Relaxed structures: Ti10PtSb5

One point defect at a time was put into Ti10PtSb5: Ti vacancy (6-fold site); Ti-on-Sb antisite (next to 10 Ti). The perfect cell has 32 atoms. Its lattice was held, and the atoms relaxed.

A neutral Ti vacancy (6-fold site) in Ti10PtSb5 (I422), 32-atom cell, relaxed in r2SCAN:
{"group": "C2", "cell": {"a": 11.737, "b": 10.478, "c": 10.577, "beta": 116.78}, "sites": [["Pt", "4c", 0.0042, 0.0001, 0.7522], ["Sb", "2a", 0, 0.9977, 0], ["Sb", "2b", 0, 0.0014, 0.5], ["Sb", "4c", 0.155, 0.6544, 0.4658], ["Sb", "4c", 0.1558, 0.3416, 0.6889], ["Sb", "4c", 0.1612, 0.3384, 0.2072], ["Sb", "4c", 0.1621, 0.6656, 0.9557], ["Ti", "2a", 0, 0.5019, 0], ["Ti", "4c", 0.0025, 0.5002, 0.7482], ["Ti", "4c", 0.0773, 0.2219, 0.913], ["Ti", "4c", 0.0784, 0.7825, 0.6675], ["Ti", "4c", 0.0804, 0.778, 0.1682], ["Ti", "4c", 0.0818, 0.2165, 0.4107], ["Ti", "4c", 0.2187, 0.9189, 0.485], ["Ti", "4c", 0.2196, 0.0772, 0.2335], ["Ti", "4c", 0.2253, 0.0797, 0.7364], ["Ti", "4c", 0.2267, 0.9244, 0.9901]]}

A neutral Ti vacancy (6-fold site) in Ti10PtSb5 (I422), 32-atom cell, relaxed in PBEsol:
{"group": "C2", "cell": {"a": 11.644, "b": 10.404, "c": 10.458, "beta": 116.68}, "sites": [["Pt", "4c", 0.0039, 0, 0.7522], ["Sb", "2a", 0, 0.9975, 0], ["Sb", "2b", 0, 0.0015, 0.5], ["Sb", "4c", 0.1543, 0.6532, 0.4663], ["Sb", "4c", 0.1548, 0.3419, 0.6876], ["Sb", "4c", 0.1619, 0.3382, 0.2073], ["Sb", "4c", 0.1624, 0.6667, 0.9563], ["Ti", "2a", 0, 0.5022, 0], ["Ti", "4c", 0.0028, 0.5003, 0.7501], ["Ti", "4c", 0.0768, 0.2221, 0.9123], ["Ti", "4c", 0.0781, 0.7828, 0.6678], ["Ti", "4c", 0.0808, 0.7782, 0.1693], ["Ti", "4c", 0.0823, 0.2157, 0.4101], ["Ti", "4c", 0.218, 0.9181, 0.4848], ["Ti", "4c", 0.2195, 0.077, 0.233], ["Ti", "4c", 0.2251, 0.08, 0.7357], ["Ti", "4c", 0.2271, 0.9251, 0.9909]]}

A neutral Ti-on-Sb antisite (next to 10 Ti) in Ti10PtSb5 (I422), 32-atom cell, relaxed in r2SCAN:
32
Lattice="-5.2391 5.2391 2.6444 5.2391 5.2391 2.6444 0 0 -10.5774" pbc="T T T"
Ti 0.805 2.305 -9.244
Ti 2.903 6.047 -6.692
Ti -0.823 2.333 -6.601
Sb 1.694 3.52 -6.608
Ti -2.884 4.434 -6.6
Sb -1.717 6.984 -6.619
Ti -0.066 5.2 -5.266
Sb 5.224 5.226 -5.292
Pt 0.024 10.408 -5.282
Ti 0.782 2.337 -3.986
Ti 2.872 4.414 -3.984
Ti -2.898 6.024 -3.98
Sb 1.699 6.94 -3.994
Ti -0.819 8.11 -3.945
Sb -1.77 3.465 -3.827
Ti 0.006 5.22 -2.661
Pt 5.188 5.275 -2.654
Ti -0.784 2.302 -1.251
Sb 1.729 3.495 -1.321
Ti -2.963 4.419 -1.32
Ti 2.867 6.006 -1.346
Sb -1.744 6.913 -1.316
Ti 0.748 8.127 -1.279
Sb 5.196 5.224 -0.001
Ti 0.166 5.382 0.013
Sb -1.655 3.58 1.264
Ti 2.797 4.556 1.347
Ti 1.808 7.046 1.259
Ti -0.692 8.048 1.286
Ti -2.954 6.025 1.37
Ti 0.146 5.4 2.628
Ti 0.834 8.128 3.926

A neutral Ti-on-Sb antisite (next to 10 Ti) in Ti10PtSb5 (I422), 32-atom cell, relaxed in PBEsol:
32
Lattice="-5.2021 5.2021 2.6145 5.2021 5.2021 2.6145 0 0 -10.4582" pbc="T T T"
Ti 0.797 2.288 -9.144
Ti 2.878 6.007 -6.603
Ti -0.815 2.316 -6.524
Sb 1.685 3.493 -6.535
Ti -2.865 4.409 -6.529
Sb -1.707 6.944 -6.544
Ti -0.06 5.172 -5.21
Sb 5.187 5.19 -5.232
Pt 0.015 10.338 -5.224
Ti 0.777 2.319 -3.938
Ti 2.852 4.384 -3.94
Ti -2.881 5.98 -3.933
Sb 1.691 6.896 -3.946
Ti -0.812 8.051 -3.895
Sb -1.753 3.443 -3.803
Ti 0.007 5.183 -2.631
Pt 5.157 5.227 -2.623
Sb 1.721 3.469 -1.305
Ti -2.946 4.381 -1.309
Ti 2.849 5.967 -1.334
Sb -1.733 6.864 -1.298
Ti 0.747 8.066 -1.276
Ti -0.781 2.28 -1.241
Sb 5.158 5.182 -0.001
Ti 0.161 5.338 0.016
Ti 1.797 6.999 1.247
Sb -1.646 3.554 1.259
Ti 2.78 4.524 1.335
Ti -0.69 7.991 1.269
Ti -2.931 5.983 1.35
Ti 0.138 5.359 2.599
Ti 0.831 8.069 3.89
